Relaxed structures from a DFT study of interstitial F in amorphous In-Zn oxide (In:Zn = 1:5)

They can include metastable forms and reference structures, such as a clean host or a free molecule. Learned potentials proposed many of the starting structures, and made any amorphous part.

A periodic cell (FIn12O78Zn60, charge -1), relaxed in r2SCAN:
151
Lattice="12.2446 0 0 0 12.2446 0 0 0 12.2446" pbc="T T T"
O 9.204 11.146 0.11
O 5.817 11.189 0.437
F 3.277 4.502 0.534
Zn 7.412 10.262 0.463
In 9.542 6.161 0.589
Zn 7.759 3.204 0.666
O 3.853 7.785 0.701
In 5.929 1.015 0.947
Zn 11.927 1.563 0.862
O 0.622 6.912 0.986
O 5.782 3.16 1.071
O 0.83 0.017 1.199
O 10.024 8.1 1.239
O 0.986 2.972 1.343
Zn 3.964 11.112 1.299
Zn 0.358 4.946 1.609
In 5.683 6.797 1.569
Zn 11.809 8.592 1.594
O 1.274 9.607 1.59
O 3.922 0.84 1.683
Zn 2.198 7.851 1.669
Zn 2.162 1.531 1.905
O 7.796 6.327 1.905
O 10.469 1.145 2.048
O 10.633 5.066 2.083
In 9.639 11.403 2.176
O 7.966 10.061 2.349
Zn 10.3 3.14 2.449
Zn 8.438 8.173 2.424
O 8.367 3.131 2.517
O 4.446 5.521 2.699
Zn 5.119 3.678 2.836
O 11.125 10.056 2.904
O 6.339 0.632 3.069
O 4.494 10.635 3.091
In 0.794 11.102 3.11
Zn 6.483 10.883 3.234
Zn 8.141 4.952 3.298
O 5.809 7.868 3.389
O 2.233 0.386 3.631
O 0.901 5.117 3.575
Zn 2.748 5.697 3.625
O 2.588 7.685 3.556
Zn 7.805 1.703 3.777
Zn 4.141 8.861 3.778
In 4.318 0.502 3.907
Zn 11.112 5.794 3.904
O 9.003 0.104 4.01
Zn 10.691 1.069 4.1
O 4.173 2.598 4.17
O 11.15 2.927 4.225
O 6.452 4.497 4.158
O 8.884 7.939 4.306
Zn 10.495 8.984 4.437
Zn 5.455 6.141 4.512
O 12.018 12.18 4.684
O 9.428 5.115 4.829
Zn 1.251 8.15 4.841
Zn 7.065 8.468 4.848
Zn 0.525 3.805 4.947
O 11.673 7.414 4.856
O 1.302 10.07 5.026
O 6.977 10.359 5.039
Zn 1.448 0.808 5.28
O 3.743 5.487 5.426
Zn 8.674 11.22 5.541
O 8.079 2.454 5.582
Zn 9.896 3.374 5.686
O 4.153 8.891 5.746
Zn 8.784 6.641 5.832
Zn 6.922 3.988 5.881
O 6.799 6.874 5.94
O 1.663 2.621 5.987
In 3.662 3.409 6.003
O 10.19 10.086 6.007
O 4.312 11.806 5.997
Zn 2.86 10.376 6.129
Zn 12.026 10.857 6.232
Zn 5.557 10.243 6.307
Zn 3.533 7.157 6.436
O 11.84 4.702 6.498
O 1.613 7.573 6.75
In 11.903 6.687 6.926
Zn 7.177 1.415 7
O 5.36 2.244 7.004
O 0.965 0.009 7.067
O 10.599 2.265 7.176
O 8.227 12.033 7.233
Zn 0.236 1.763 7.284
O 9.843 7.178 7.421
O 6.849 4.677 7.637
Zn 9.99 9.134 7.685
Zn 4.745 0.441 7.768
Zn 6.43 6.773 7.837
O 6.355 9.297 7.792
O 3.483 4.048 8.071
O 11.927 9.835 8.066
O 2.863 10.018 8.148
Zn 9.5 0.988 8.154
Zn 11.405 3.913 8.199
O 4.411 7.045 8.225
Zn 5.389 3.592 8.475
Zn 8.289 3.908 8.647
Zn 4.584 9.052 8.557
Zn 7.522 10.675 8.571
Zn 1.944 11.72 8.634
In 1.307 8.653 8.661
O 3.245 0.902 8.838
O 7.91 2.068 8.787
O 0.502 2.714 9
Zn 3.211 5.749 8.95
O 0.154 6.899 8.963
Zn 2.469 2.698 9.051
O 6.085 11.963 9.131
O 9.945 4.59 9.243
Zn 9.479 6.579 9.301
O 9.16 9.772 9.338
O 7.467 6.637 9.527
Zn 11.068 10.761 9.556
O 10.391 0.281 9.681
Zn 12.023 1.319 10.176
Zn 6.646 1.537 10.195
O 5.883 3.627 10.307
O 5.099 9.246 10.425
O 1.116 12.161 10.373
O 2.332 5.724 10.597
Zn 6.479 7.908 10.695
O 1.697 8.626 10.749
Zn 6.97 5.148 10.809
Zn 5.279 11.248 10.768
Zn 3.069 0.661 10.896
O 2.741 2.619 10.998
O 10.325 7.042 10.998
Zn 10.45 3.905 11.058
In 0.387 6.764 11.055
O 4.997 1.104 11.237
O 11.543 9.881 11.236
Zn 9.417 0.645 11.45
Zn 3.482 8.969 11.416
In 9.657 9.082 11.432
O 10.849 2.077 11.565
Zn 4.538 3.125 11.705
Zn 1.517 3.822 11.744
O 12.083 4.78 11.689
O 8.637 4.55 11.796
Zn 3.738 6.158 11.783
O 5.694 6.281 11.764
O 3.194 10.958 11.785
O 7.714 1.47 11.94
O 7.722 8.526 11.994
In 1.056 10.701 11.954

A periodic cell (FIn12O78Zn60, charge -1), relaxed in HSE06:
151
Lattice="12.2446 0 0 0 12.2446 0 0 0 12.2446" pbc="T T T"
O 9.22 11.157 0.123
O 5.826 11.198 0.432
F 3.285 4.492 0.522
Zn 7.432 10.284 0.462
In 9.536 6.17 0.589
Zn 7.756 3.198 0.666
O 3.846 7.791 0.708
In 5.923 1.015 0.943
Zn 11.928 1.561 0.867
O 0.62 6.926 0.971
O 5.783 3.147 1.073
O 0.829 0.016 1.208
O 10.018 8.099 1.227
O 0.984 2.97 1.35
Zn 3.978 11.127 1.296
Zn 0.343 4.961 1.609
In 5.67 6.786 1.582
Zn 11.803 8.61 1.559
O 1.272 9.622 1.59
O 3.927 0.847 1.688
Zn 2.187 7.865 1.671
Zn 2.155 1.516 1.914
O 7.788 6.34 1.893
O 10.463 1.146 2.043
O 10.622 5.079 2.081
In 9.646 11.399 2.177
O 7.971 10.069 2.345
Zn 8.443 8.182 2.415
O 8.369 3.136 2.516
Zn 10.295 3.149 2.461
O 4.436 5.515 2.693
Zn 5.115 3.676 2.839
O 11.125 10.06 2.898
O 6.334 0.634 3.063
O 4.503 10.636 3.091
In 0.795 11.095 3.111
Zn 6.491 10.889 3.235
Zn 8.143 4.961 3.288
O 5.801 7.853 3.388
O 2.247 0.363 3.629
O 0.894 5.118 3.575
Zn 2.745 5.706 3.64
O 2.579 7.687 3.557
Zn 7.812 1.695 3.764
Zn 4.141 8.861 3.775
In 4.323 0.498 3.898
Zn 11.11 5.795 3.913
O 9.011 0.099 4.002
Zn 10.705 1.059 4.079
O 6.453 4.51 4.147
O 4.186 2.584 4.186
O 11.147 2.922 4.227
O 8.889 7.942 4.296
Zn 10.501 8.985 4.441
Zn 5.453 6.137 4.513
O 12.033 12.18 4.667
O 9.424 5.116 4.833
Zn 7.067 8.454 4.837
Zn 0.519 3.807 4.949
O 11.672 7.413 4.874
Zn 1.249 8.151 4.854
O 1.303 10.071 5.025
O 6.985 10.345 5.033
Zn 1.464 0.795 5.275
O 3.745 5.476 5.431
Zn 8.676 11.217 5.539
O 8.073 2.452 5.572
Zn 9.889 3.362 5.674
O 4.153 8.884 5.74
Zn 8.802 6.656 5.831
Zn 6.943 3.998 5.861
O 6.814 6.87 5.947
O 1.672 2.617 5.967
In 3.664 3.398 6.002
O 10.202 10.09 6.009
O 4.308 11.806 5.992
Zn 2.864 10.363 6.135
Zn 12.033 10.862 6.228
Zn 5.556 10.248 6.287
Zn 3.529 7.156 6.44
O 11.856 4.71 6.508
O 1.608 7.569 6.762
In 11.91 6.684 6.935
Zn 7.178 1.427 7
O 5.349 2.231 7.008
O 0.959 0.017 7.059
O 10.596 2.269 7.173
O 8.226 12.039 7.224
Zn 0.237 1.775 7.264
O 9.862 7.183 7.427
O 6.856 4.663 7.626
Zn 10.018 9.139 7.694
Zn 4.73 0.439 7.774
Zn 6.423 6.74 7.837
O 6.338 9.33 7.789
O 3.484 4.032 8.062
O 11.938 9.851 8.087
O 2.851 10.007 8.149
Zn 9.496 0.989 8.157
Zn 11.396 3.908 8.195
O 4.411 7.032 8.221
Zn 5.396 3.586 8.465
Zn 4.583 9.04 8.556
Zn 7.522 10.684 8.562
Zn 1.923 11.712 8.631
Zn 8.288 3.899 8.651
In 1.298 8.655 8.666
O 3.228 0.884 8.844
O 7.906 2.066 8.785
Zn 3.209 5.73 8.941
O 0.498 2.707 8.985
Zn 2.464 2.686 9.049
O 0.155 6.907 8.966
O 6.087 11.973 9.142
O 9.942 4.585 9.247
Zn 9.473 6.572 9.307
O 9.173 9.776 9.341
O 7.458 6.626 9.531
Zn 11.069 10.763 9.587
O 10.385 0.284 9.682
Zn 12.015 1.319 10.163
Zn 6.648 1.526 10.202
O 5.887 3.63 10.299
O 5.084 9.239 10.425
O 1.097 12.147 10.374
O 2.344 5.744 10.591
Zn 6.475 7.909 10.705
O 1.687 8.624 10.741
Zn 6.958 5.155 10.833
Zn 5.279 11.24 10.768
Zn 3.062 0.66 10.892
O 2.734 2.615 10.991
In 0.4 6.757 11.049
O 10.324 7.041 11.004
Zn 10.456 3.915 11.07
O 4.989 1.103 11.245
O 11.538 9.888 11.278
Zn 3.468 8.979 11.421
In 9.66 9.077 11.425
Zn 9.424 0.653 11.461
O 10.861 2.082 11.565
Zn 4.543 3.108 11.693
O 12.096 4.787 11.692
Zn 1.521 3.809 11.765
O 8.639 4.559 11.81
Zn 3.729 6.166 11.803
O 5.691 6.293 11.786
O 3.182 10.962 11.791
O 7.709 1.466 11.944
O 7.731 8.558 11.969
In 1.053 10.715 11.963
